Relaxed structures from a DFT study of these cases:
- W on Ga's site with added F near the interface of amorphous Al2O3 on amorphous InGaZnO4
- W on Ga's site near the interface of amorphous Al2O3 on amorphous InGaZnO4

They can include metastable forms and reference structures, such as a clean host or a free molecule. Learned potentials proposed many of the starting structures, and made any amorphous part.

A periodic cell (Al52FGa19In20O158WZn20, charge +1, net moment 1 μB), relaxed in r2SCAN:
271
Lattice="11 0 0 0 11 0 0 0 25.6374" pbc="T T T"
O 7.613 9.451 0.25
Ga 8.296 3.748 0.322
O 0.306 9.912 0.265
Zn 6.996 0.264 0.466
Zn 3.616 0.532 0.546
In 2.591 3.919 0.478
O 5.696 7.218 0.769
Ga 5.703 5.288 1.069
O 8.938 5.323 1.139
In 10.923 6.108 1.115
In 9.444 9.031 1.122
O 5.913 3.23 1.162
In 3.513 7.448 1.154
O 1.359 7.696 1.171
O 3.849 5.348 1.355
O 3.414 9.761 1.39
O 3.149 2.156 1.567
O 9.092 2.63 1.594
Zn 10.995 2.855 1.664
O 0.512 0.947 1.784
Zn 1.56 9.639 1.819
O 5.859 0.32 2.059
O 0.916 4.468 2.187
Ga 5.892 2.071 2.53
O 9.793 7.453 2.635
O 8.974 10.467 2.593
O 6.36 5.493 2.891
Zn 8.498 5.767 3.028
In 4.638 9.914 3.074
Ga 10.533 0.231 3.155
Ga 2.901 1.839 3.333
O 4.112 7.818 3.255
Zn 8.855 2.771 3.498
O 0.616 9.662 3.572
O 7.171 1.945 3.854
O 4.627 2.511 3.861
Zn 5.002 4.54 3.947
Ga 1.455 4.81 3.914
O 1.361 6.708 3.924
O 3.178 0.127 4.004
Ga 10.99 7.901 3.985
In 6.036 7.297 4.13
O 6.312 9.337 4.126
O 1.683 2.774 4.282
O 9.206 4.443 4.333
In 7.682 10.88 4.303
O 10.032 1.349 4.51
O 3.243 4.951 4.596
Zn 3.14 6.986 4.79
O 7.856 6.791 5.015
Zn 1.918 10.158 4.984
Ga 5.623 2.143 5.495
Zn 10.98 2.753 5.542
O 6.031 3.992 5.611
O 0.748 4.603 5.705
O 8.936 9.996 5.73
O 4.876 6.812 5.864
O 10.768 7.937 5.856
O 6.566 0.684 5.974
In 8.059 4.846 5.997
In 2.686 3.605 6.189
O 2.469 8.457 6.151
O 4.058 1.94 6.612
Zn 10.889 5.983 6.571
In 8.564 8.132 6.554
O 0.971 10.513 6.641
In 9.989 0.371 6.928
O 1.368 2.252 7.12
O 9.661 2.517 7.076
Zn 5.439 4.941 7.25
Zn 2.591 0.622 7.276
O 9.185 6.234 7.366
W 1.117 8.535 7.385
In 4.819 7.935 7.598
O 4.343 10.015 7.664
In 6.37 10.793 7.811
O 3.675 4.184 7.93
O 7.327 4.357 7.918
O 1.099 6.852 7.927
O 6.903 8.636 7.869
F 10.291 9.043 8.114
O 8.389 0.278 8.328
In 8.07 2.478 8.542
Ga 4.262 2.469 8.562
O 6.005 1.841 8.672
O 5.134 6.152 8.685
In 0.239 2.937 8.759
O 1.822 9.213 8.928
Zn 8.594 5.471 9.075
O 3.185 0.842 9.184
O 10.921 0.888 9.199
Ga 4.022 10.135 9.608
O 9.488 3.774 9.659
Ga 3.892 5.319 9.785
O 4.513 8.319 9.755
O 1.601 3.94 9.983
In 6.697 8.486 10.085
O 5.838 10.528 10.065
Zn 1.454 0.199 10.215
O 4.341 3.421 10.242
In 9.395 10.867 10.243
O 7.776 6.63 10.396
Zn 6.134 1.407 10.635
O 8.082 1.57 10.623
O 2.543 6.636 10.63
Zn 1.035 8.132 10.564
O 10.64 6.833 10.929
O 8.529 9.147 10.872
Ga 2.811 3.027 11.179
O 0.232 9.891 11.184
O 4.869 5.814 11.492
Ga 4.089 7.592 11.535
O 2.067 1.435 11.573
In 1 5.297 11.563
Zn 6.694 5.486 11.579
Ga 9.051 7.465 11.593
O 3.354 9.699 11.614
In 9.138 2.926 11.709
O 5.828 8.412 12.097
O 5.168 1.296 12.266
O 10.964 3.48 12.367
O 8.14 4.62 12.37
Zn 5.199 10.351 12.384
O 2.661 4.219 12.544
O 10.156 0.913 12.703
Ga 0.902 1.605 12.924
Ga 10.814 10.04 13.061
Ga 2.519 9.252 13.243
Zn 4.201 4.995 13.305
O 3.46 7.559 13.302
O 8.35 7.57 13.275
O 0.797 8.408 13.344
O 0.426 5.666 13.57
Ga 5.907 2.153 13.662
O 7.788 2.263 13.739
Ga 6.79 8.393 13.729
O 5.863 3.989 13.764
O 1.435 10.854 13.823
Al 7.755 4.144 14.04
O 6.359 10.194 14.049
Al 0.065 4.067 14.171
O 0.94 2.541 14.417
Al 0.669 7.079 14.505
O 9.601 10.063 14.469
In 9.284 1.165 14.837
O 9.415 3.845 14.853
O 7.458 5.602 15.05
O 3.192 9.378 15.02
O 4.148 5.764 15.206
Al 3.722 7.601 15.186
O 5.764 7.659 15.219
O 5.354 1.538 15.346
O 2.04 6.852 15.538
O 10.277 7.298 15.537
Al 1.958 10.507 15.622
Al 6.21 10.982 15.621
O 3.083 3.484 15.806
Al 5.82 5.791 15.8
Al 8.713 6.545 15.934
Al 9.857 9.02 15.869
O 0.68 4.364 16.022
Al 2.476 5.151 16.016
Al 1.433 2.604 16.119
O 7.839 0.378 16.217
O 2.264 1.068 16.278
O 8.223 8.299 16.255
O 0.478 9.719 16.315
Al 4.596 2.825 16.401
O 10.522 1.953 16.505
Al 9.78 3.639 16.693
O 5.742 4.175 16.699
O 5.555 9.813 16.76
Al 6.561 8.284 16.895
O 8.057 2.897 17.232
O 8.947 5.242 17.157
O 3.952 7.725 17.221
O 6.637 6.448 17.365
Al 7.272 4.447 17.576
O 2.736 10.212 17.638
Al 7.897 1.231 17.775
O 2.509 5.308 17.789
Al 4.205 9.362 17.8
O 4.298 2.001 17.909
O 1.552 2.663 18.035
Al 0.971 9.639 18.044
Al 2.637 1.102 18.125
Al 2.756 6.954 18.308
O 10.326 3.592 18.487
O 1.387 8.008 18.52
O 6.484 0.598 18.623
Al 10.886 1.858 18.625
Al 1.167 4.391 18.626
O 10.222 9.169 18.586
O 6.779 8.577 18.674
O 0.893 0.275 18.79
O 9.322 0.887 18.757
O 0.129 5.821 18.889
Al 7.218 6.862 19.132
Al 9.464 5.127 19.208
O 7.481 4.815 19.302
O 8.954 6.908 19.336
Al 10.71 7.515 19.27
Al 5.128 1.583 19.45
O 4.559 9.395 19.599
Al 9.481 10.367 19.648
Al 6.388 10.033 19.762
O 3.339 0.949 19.857
O 3.469 6.797 19.919
O 1.901 4.295 20.317
O 5.965 6.459 20.338
O 0.462 1.971 20.417
O 6.01 2.867 20.424
O 7.993 10.23 20.493
Al 0.98 0.248 20.693
Al 4.845 7.819 20.735
Al 6.178 4.688 20.764
O 2.083 9.801 20.833
O 5.571 0.418 20.853
O 9.791 4.767 20.93
Al 3.764 10.538 20.899
Al 2.96 5.533 21.038
O 0.128 7.539 21
O 10.446 10.431 21.077
O 6.191 8.843 21.449
Al 1.316 3.049 21.452
O 4.395 4.647 21.616
Al 6.618 1.718 21.795
Al 0.06 5.845 21.802
Al 1.681 8.218 21.774
O 3.62 8.234 22.028
O 1.827 6.309 22.147
Al 7.607 9.652 22.113
O 8.299 2.384 22.229
O 7.214 4.908 22.281
Al 8.901 4.246 22.379
O 1.011 0.527 22.502
O 2.718 2.507 22.474
O 0.436 3.992 22.629
O 3.868 10.951 22.709
Al 4.162 3.437 22.892
Al 10.628 10.28 22.859
O 6.99 0.13 22.978
O 9.066 9.104 22.978
O 5.652 2.505 23.083
O 9.788 5.985 23.081
Al 2.486 0.895 23.266
O 0.784 8.903 23.284
Al 6.599 5.774 23.705
O 5.037 6.438 23.684
Al 4.13 7.892 23.666
Al 5.352 10.801 23.668
Al 8.758 1.769 23.842
Al 9.266 7.498 23.767
O 10.026 0.552 24.184
O 9.337 3.573 24.21
O 7.579 7.179 24.227
Al 0.126 3.917 24.326
O 5.354 9.122 24.268
O 4.079 3.51 24.669
O 2.805 7.977 24.791
O 2.154 0.545 24.918
Al 5.739 2.679 24.967
Al 1.048 8.4 25.018
O 5.215 0.853 25.093
O 7.532 1.975 25.13
O 6.708 4.618 25.085
O 1.016 5.133 25.211
O 10.268 7.668 25.236
Al 6.542 8.217 25.245
O 0.594 2.57 25.372
Al 0.473 0.732 25.509

A periodic cell (Al52FGa19In20O158WZn20, charge +2), relaxed in r2SCAN:
271
Lattice="11 0 0 0 11 0 0 0 25.6374" pbc="T T T"
O 7.571 9.467 0.18
O 0.317 9.889 0.244
Ga 8.261 3.669 0.313
Zn 6.918 0.256 0.458
Zn 3.689 0.598 0.548
In 2.618 3.976 0.452
O 5.716 7.225 0.8
O 8.869 5.285 1.041
In 10.835 6.038 0.955
In 9.382 9.057 1.049
Ga 5.722 5.309 1.102
O 6.006 3.264 1.201
In 3.525 7.482 1.236
O 3.863 5.374 1.366
O 3.465 9.752 1.357
O 3.108 2.224 1.534
O 9.126 2.626 1.623
Zn 0.033 2.872 1.637
O 1.338 7.584 1.568
O 0.518 0.92 1.706
Zn 1.66 10.101 1.731
O 5.692 0.402 1.98
O 0.858 4.534 2.225
O 9.745 7.434 2.432
Ga 5.949 2.092 2.567
O 8.913 10.466 2.551
O 6.39 5.546 2.949
Zn 8.497 5.752 2.924
Ga 10.464 0.251 3.058
In 4.631 9.937 3.11
Ga 0.401 7.857 3.183
Ga 2.955 1.958 3.319
O 4.17 7.819 3.278
O 0.6 9.709 3.424
Zn 8.853 2.773 3.532
O 3.099 0.197 3.825
O 7.194 1.851 3.915
O 4.67 2.589 3.861
Ga 1.36 4.769 3.991
O 6.405 9.375 3.976
Zn 5.038 4.62 4.091
In 6.147 7.36 4.192
O 1.689 2.802 4.292
O 9.178 4.501 4.26
O 10.04 1.361 4.421
O 1.01 6.673 4.392
In 7.811 10.817 4.447
O 3.189 5.023 4.594
Zn 3.234 7.001 4.839
Zn 1.8 10.304 4.874
O 7.937 6.936 5.182
Ga 5.66 2.101 5.495
Zn 0.044 2.603 5.628
O 6.124 3.936 5.648
O 2.723 8.737 5.61
O 0.715 4.533 5.811
O 9.143 9.898 5.804
O 5.013 6.724 5.853
O 6.415 0.502 5.953
In 8.163 4.964 5.978
In 2.714 3.692 6.256
Zn 0.072 6.231 6.261
O 4.077 1.963 6.571
O 1.193 10.555 6.696
O 0.39 8.02 6.925
In 8.667 8.167 6.859
O 9.742 2.326 7.1
In 10.131 0.158 7.195
O 1.433 2.31 7.167
Zn 2.636 0.721 7.28
O 9.419 6.236 7.334
W 2.007 8.635 7.344
Zn 5.619 4.737 7.386
O 2.767 7.074 7.688
In 4.938 7.639 7.729
O 3.995 9.672 7.727
O 7.543 4.344 7.865
O 6.865 8.632 7.934
In 6.277 10.758 7.854
O 3.773 4.16 7.974
O 8.294 0.279 8.313
In 8.123 2.428 8.536
F 9.813 9.189 8.524
O 6.028 1.865 8.637
Ga 4.263 2.425 8.62
In 0.242 2.897 8.783
O 5.417 5.939 8.856
Zn 8.757 5.463 9.079
O 3.255 0.835 9.162
O 10.892 0.83 9.194
O 1.841 9.31 9.153
O 9.507 3.718 9.68
Ga 3.896 9.969 9.691
Ga 3.995 5.239 9.848
O 4.583 8.175 9.851
O 5.755 10.483 9.929
O 1.594 3.881 9.986
Zn 1.436 0.158 10.205
In 6.691 8.476 10.189
In 9.309 10.774 10.213
O 4.357 3.353 10.3
O 7.865 6.627 10.378
Zn 0.702 8.281 10.375
Zn 6.127 1.324 10.618
O 8.076 1.522 10.629
O 2.674 6.427 10.605
O 10.645 6.828 10.909
O 8.44 9.158 11.095
Ga 2.79 2.983 11.188
O 0.094 9.959 11.232
O 2.019 1.398 11.548
Zn 6.777 5.465 11.546
In 1.069 5.301 11.562
O 4.958 5.726 11.607
Ga 4.112 7.441 11.581
O 3.355 9.757 11.615
Ga 9.055 7.437 11.659
In 9.143 2.844 11.765
O 5.801 8.399 12.175
O 5.208 1.226 12.271
O 10.973 3.486 12.356
O 8.166 4.571 12.383
Zn 5.129 10.305 12.513
O 2.664 4.145 12.578
O 10.132 0.951 12.792
Ga 0.896 1.607 12.933
Ga 10.757 10.058 13.106
Ga 2.469 9.233 13.197
Zn 4.225 4.873 13.341
O 3.388 7.547 13.279
O 8.344 7.479 13.336
O 0.745 8.42 13.339
O 0.434 5.679 13.55
Ga 5.938 2.093 13.668
O 7.809 2.24 13.759
O 5.874 3.919 13.811
Ga 6.812 8.379 13.773
O 1.417 10.853 13.807
Al 7.746 4.124 14.056
O 6.376 10.18 14.094
Al 0.064 4.077 14.153
O 0.931 2.549 14.422
Al 0.66 7.089 14.502
O 9.566 10.05 14.518
In 9.289 1.159 14.88
O 9.417 3.871 14.857
O 3.193 9.383 14.972
O 7.429 5.576 15.074
O 4.133 5.763 15.192
Al 3.707 7.602 15.168
O 5.745 7.654 15.232
O 5.351 1.516 15.354
O 2.031 6.865 15.538
O 10.28 7.295 15.553
Al 1.962 10.512 15.586
Al 6.215 10.976 15.657
O 3.081 3.49 15.799
Al 5.793 5.793 15.817
Al 8.71 6.537 15.899
Al 9.854 9.011 15.921
O 0.68 4.376 16.022
Al 2.47 5.16 16.011
Al 1.437 2.614 16.113
O 7.837 0.382 16.25
O 2.254 1.067 16.262
O 8.204 8.278 16.252
O 0.497 9.714 16.294
Al 4.594 2.824 16.386
O 10.518 1.966 16.522
Al 9.781 3.663 16.688
O 5.718 4.179 16.718
O 5.552 9.808 16.783
Al 6.548 8.273 16.905
O 8.05 2.921 17.231
O 8.94 5.263 17.165
O 3.937 7.731 17.224
O 6.603 6.447 17.387
Al 7.258 4.471 17.571
O 2.744 10.223 17.641
Al 7.887 1.262 17.785
O 2.504 5.32 17.786
Al 4.2 9.359 17.811
O 4.287 1.997 17.893
O 1.552 2.669 18.023
Al 0.98 9.649 18.017
Al 2.632 1.107 18.103
Al 2.741 6.965 18.307
O 10.327 3.609 18.482
O 1.373 8.024 18.525
O 10.197 9.176 18.523
O 6.475 0.619 18.63
Al 10.879 1.868 18.596
Al 1.163 4.398 18.612
O 6.771 8.585 18.685
O 0.882 0.279 18.767
O 9.31 0.908 18.76
O 0.129 5.831 18.902
Al 7.205 6.869 19.138
Al 9.455 5.14 19.192
Al 10.692 7.527 19.249
O 7.462 4.834 19.305
O 8.943 6.921 19.337
Al 5.109 1.606 19.435
O 4.558 9.408 19.616
Al 9.469 10.37 19.608
Al 6.381 10.053 19.746
O 3.323 0.973 19.852
O 3.445 6.831 19.933
O 1.913 4.297 20.3
O 0.462 1.977 20.396
O 5.975 2.895 20.411
O 5.952 6.486 20.357
O 7.989 10.221 20.48
Al 0.985 0.261 20.658
Al 6.163 4.711 20.752
Al 4.829 7.839 20.767
O 2.088 9.813 20.813
O 5.565 0.442 20.853
O 9.764 4.773 20.918
Al 3.759 10.567 20.881
Al 2.945 5.547 21.032
O 0.103 7.557 20.985
O 10.45 10.436 21.03
Al 1.327 3.047 21.422
O 6.163 8.869 21.497
O 4.385 4.686 21.637
Al 1.677 8.219 21.715
Al 6.596 1.746 21.764
Al 0.042 5.845 21.768
O 1.798 6.316 22.132
O 3.583 8.215 22.073
Al 7.606 9.662 22.101
O 8.276 2.383 22.193
O 7.194 4.923 22.276
Al 8.873 4.242 22.358
O 1.001 0.542 22.488
O 2.719 2.509 22.471
O 0.44 3.99 22.59
O 3.858 10.952 22.692
Al 10.616 10.294 22.796
Al 4.157 3.446 22.88
O 7.004 0.138 22.987
O 9.072 9.104 22.956
O 5.657 2.536 23.065
O 9.789 5.971 23.077
O 0.797 8.947 23.218
Al 2.484 0.895 23.255
Al 5.346 10.794 23.638
Al 6.569 5.776 23.703
Al 9.253 7.49 23.722
Al 4.041 7.89 23.727
Al 8.718 1.743 23.797
O 5.02 6.483 23.775
O 10.008 0.537 24.152
O 9.323 3.547 24.173
O 7.574 7.179 24.218
Al 0.109 3.888 24.27
O 5.264 9.137 24.309
O 4.082 3.525 24.66
O 2.164 0.532 24.92
Al 5.754 2.728 24.939
O 2.695 7.922 24.899
Al 0.998 8.482 24.912
O 5.22 0.891 25.035
O 7.535 1.971 25.131
O 6.666 4.591 25.052
O 1.021 5.101 25.167
O 10.325 7.669 25.175
Al 6.492 8.203 25.212
O 0.567 2.564 25.339
Al 0.449 0.749 25.416

A periodic cell (Al52FGa19In20O158WZn20, charge +2), relaxed in r2SCAN:
271
Lattice="11 0 0 0 11 0 0 0 25.6374" pbc="T T T"
O 7.632 9.472 0.231
O 0.309 9.932 0.245
Ga 8.319 3.762 0.295
Zn 6.997 0.273 0.485
In 2.617 3.96 0.474
Zn 3.624 0.586 0.569
O 5.729 7.241 0.756
Ga 5.722 5.311 1.041
O 8.961 5.343 1.086
In 10.95 6.134 1.097
In 3.542 7.499 1.131
In 9.462 9.049 1.096
O 5.911 3.26 1.155
O 1.386 7.725 1.155
O 3.872 5.393 1.345
O 3.423 9.803 1.392
O 3.119 2.212 1.59
O 9.113 2.662 1.574
O 0.507 0.98 1.738
Zn 0.022 2.899 1.65
Zn 1.571 9.677 1.8
O 5.808 0.362 2.04
O 0.896 4.52 2.238
Ga 5.896 2.103 2.522
O 9.823 7.455 2.576
O 8.923 10.483 2.559
O 6.409 5.531 2.853
Zn 8.548 5.768 2.971
Ga 10.479 0.28 3.066
In 4.605 9.99 3.109
O 4.181 7.874 3.203
Ga 2.888 1.928 3.366
Zn 8.875 2.813 3.478
O 0.557 9.694 3.496
O 7.184 1.98 3.831
O 4.637 2.549 3.856
Zn 5.052 4.597 3.933
O 1.457 6.778 3.918
O 3.087 0.178 3.975
Ga 1.415 4.862 3.981
In 6.157 7.386 3.993
Ga 10.998 7.902 3.958
O 6.305 9.436 4.155
O 1.66 2.841 4.347
O 9.267 4.489 4.293
In 7.732 10.95 4.348
O 10.046 1.425 4.404
O 3.268 4.937 4.572
Zn 3.243 6.937 4.671
Zn 1.642 10.434 4.932
O 7.886 6.857 5.019
Ga 5.648 2.206 5.472
O 6.116 4.041 5.547
Zn 0.028 2.706 5.605
O 4.971 6.809 5.662
O 10.665 7.869 5.723
O 0.791 4.744 5.83
O 8.934 10.086 5.792
O 6.578 0.757 5.983
In 8.172 4.942 5.963
In 2.71 3.738 6.248
O 4.083 2.051 6.595
In 8.737 8.165 6.566
O 1.11 10.654 6.646
Zn 0.051 6.267 6.675
In 10.128 0.167 7.141
O 9.745 2.4 7.105
O 1.435 2.407 7.194
Zn 5.575 4.951 7.187
Zn 2.536 0.731 7.294
O 2.851 7.383 7.315
O 9.226 6.204 7.42
In 5.036 7.901 7.386
O 4.458 9.921 7.561
O 7.393 4.303 7.835
In 6.431 10.753 7.762
O 7.003 8.602 7.863
O 3.839 4.271 7.961
F 9.944 9.207 8.283
O 8.351 0.335 8.363
In 8.074 2.445 8.484
Ga 4.322 2.462 8.524
O 5.421 6.225 8.639
O 0.502 7.237 8.64
O 6.035 1.8 8.682
In 0.166 2.876 8.768
W 2.185 7.689 8.917
O 3.305 0.904 9.125
Zn 8.551 5.42 9.079
O 10.877 0.838 9.259
O 2.053 9.473 9.302
Ga 4.022 10.136 9.427
O 9.406 3.691 9.714
Ga 4.187 5.257 9.686
O 4.204 8.221 9.742
O 1.521 3.815 9.984
In 6.774 8.293 10.035
O 5.82 10.355 9.999
O 2.542 6.312 10.113
Zn 10.347 8.249 10.145
Zn 1.355 0.071 10.29
O 4.392 3.4 10.253
In 9.231 10.879 10.276
O 7.605 6.354 10.533
Zn 6.076 1.268 10.583
O 7.996 1.534 10.728
O 8.586 8.976 10.682
O 10.389 6.518 11.026
Ga 2.797 2.981 11.115
O 10.988 9.873 11.23
O 4.782 5.901 11.412
In 0.917 5.18 11.521
O 2.053 1.373 11.55
Ga 4.263 7.75 11.644
Zn 6.474 5.136 11.733
In 9.138 2.836 11.764
O 3.48 9.617 11.829
Ga 8.844 6.553 11.994
O 5.968 8.406 12.081
O 5.154 1.294 12.24
O 10.942 3.438 12.392
O 2.633 4.246 12.44
O 8.294 4.733 12.46
Zn 5.183 10.374 12.481
O 10.132 0.928 12.816
Ga 0.935 1.508 12.963
Ga 10.728 9.951 13.097
Zn 4.014 5.203 13.294
O 3.451 7.376 13.29
Ga 2.444 9.146 13.271
O 8.391 7.542 13.425
O 0.752 8.351 13.396
O 5.892 4.095 13.47
Ga 5.884 2.228 13.586
O 0.37 5.636 13.564
O 7.766 2.323 13.722
Ga 6.833 8.393 13.778
O 1.395 10.788 13.829
Al 7.824 4.138 14.097
O 6.378 10.185 14.062
Al 0.097 4.022 14.182
O 1.047 2.542 14.39
Al 0.634 7.022 14.544
O 9.561 10.022 14.524
In 9.289 1.148 14.863
O 9.448 3.796 14.877
O 3.176 9.303 15.003
O 7.459 5.562 15.082
O 4.163 5.732 15.244
Al 3.718 7.562 15.239
O 5.763 7.645 15.225
O 5.369 1.584 15.275
O 2.039 6.798 15.533
Al 6.201 0.01 15.617
O 10.278 7.262 15.616
Al 1.97 10.467 15.631
O 3.101 3.467 15.816
Al 5.828 5.793 15.836
Al 9.868 8.995 15.932
O 0.698 4.335 16.022
Al 2.475 5.114 16.049
Al 8.696 6.54 15.989
Al 1.456 2.569 16.117
O 7.823 0.397 16.212
O 2.295 1.037 16.262
O 8.214 8.295 16.273
O 0.493 9.696 16.325
Al 4.605 2.807 16.404
O 10.559 1.931 16.488
Al 9.812 3.615 16.713
O 5.777 4.144 16.668
O 5.546 9.82 16.744
Al 6.559 8.294 16.906
O 8.085 2.869 17.24
O 8.955 5.209 17.17
O 3.958 7.709 17.223
O 6.652 6.444 17.367
Al 7.293 4.407 17.587
O 2.746 10.184 17.622
Al 7.909 1.212 17.793
O 2.525 5.289 17.808
Al 4.219 9.351 17.814
O 4.326 1.961 17.894
O 1.576 2.64 18.029
Al 2.654 1.076 18.123
Al 0.987 9.621 18.053
Al 2.766 6.937 18.327
O 10.349 3.567 18.494
O 1.397 7.989 18.52
O 6.497 0.576 18.628
Al 10.912 1.836 18.637
Al 1.183 4.368 18.645
O 10.226 9.15 18.567
O 9.347 0.863 18.745
O 6.777 8.57 18.675
O 0.915 0.259 18.788
O 0.139 5.8 18.881
Al 7.227 6.853 19.138
Al 9.476 5.111 19.213
O 7.488 4.799 19.303
O 8.964 6.895 19.321
Al 10.721 7.494 19.266
Al 5.139 1.562 19.456
O 4.569 9.383 19.601
Al 9.496 10.346 19.648
O 3.357 0.927 19.848
Al 6.399 10.02 19.78
O 3.485 6.787 19.927
O 1.918 4.285 20.324
O 5.976 6.449 20.335
O 0.486 1.962 20.416
O 6.015 2.856 20.416
O 8.009 10.223 20.494
Al 1 0.238 20.696
Al 4.862 7.81 20.74
Al 6.181 4.677 20.767
O 2.092 9.791 20.823
O 5.583 0.406 20.857
O 9.803 4.758 20.931
Al 3.774 10.519 20.911
Al 2.974 5.527 21.048
O 0.138 7.526 20.993
O 10.467 10.421 21.07
O 6.213 8.836 21.44
Al 1.333 3.039 21.46
O 4.41 4.642 21.616
Al 6.629 1.714 21.795
Al 0.078 5.834 21.807
Al 1.689 8.214 21.772
O 3.636 8.251 22.017
O 1.845 6.315 22.149
Al 7.621 9.653 22.119
O 8.305 2.384 22.219
O 7.223 4.909 22.273
Al 8.904 4.241 22.376
O 1.029 0.524 22.5
O 2.737 2.502 22.473
O 0.467 4.006 22.624
O 3.88 10.951 22.712
Al 4.175 3.435 22.894
Al 10.639 10.283 22.857
O 7.005 0.136 22.978
O 9.084 9.11 22.974
O 5.664 2.505 23.079
O 9.807 5.982 23.082
Al 2.502 0.896 23.271
O 0.798 8.906 23.273
Al 6.613 5.788 23.691
O 5.052 6.456 23.668
Al 4.151 7.914 23.655
Al 5.364 10.821 23.675
Al 8.761 1.769 23.834
Al 9.288 7.501 23.757
O 10.038 0.564 24.169
O 9.35 3.577 24.189
O 7.597 7.191 24.208
Al 0.138 3.939 24.317
O 5.376 9.138 24.256
O 4.095 3.528 24.666
O 2.828 8.009 24.777
O 2.17 0.565 24.924
Al 5.754 2.694 24.965
Al 1.067 8.421 25.01
O 5.22 0.875 25.094
O 7.542 1.986 25.129
O 6.722 4.63 25.069
O 1.04 5.146 25.212
O 10.29 7.681 25.222
Al 6.567 8.235 25.225
O 0.607 2.596 25.356
Al 0.481 0.76 25.49
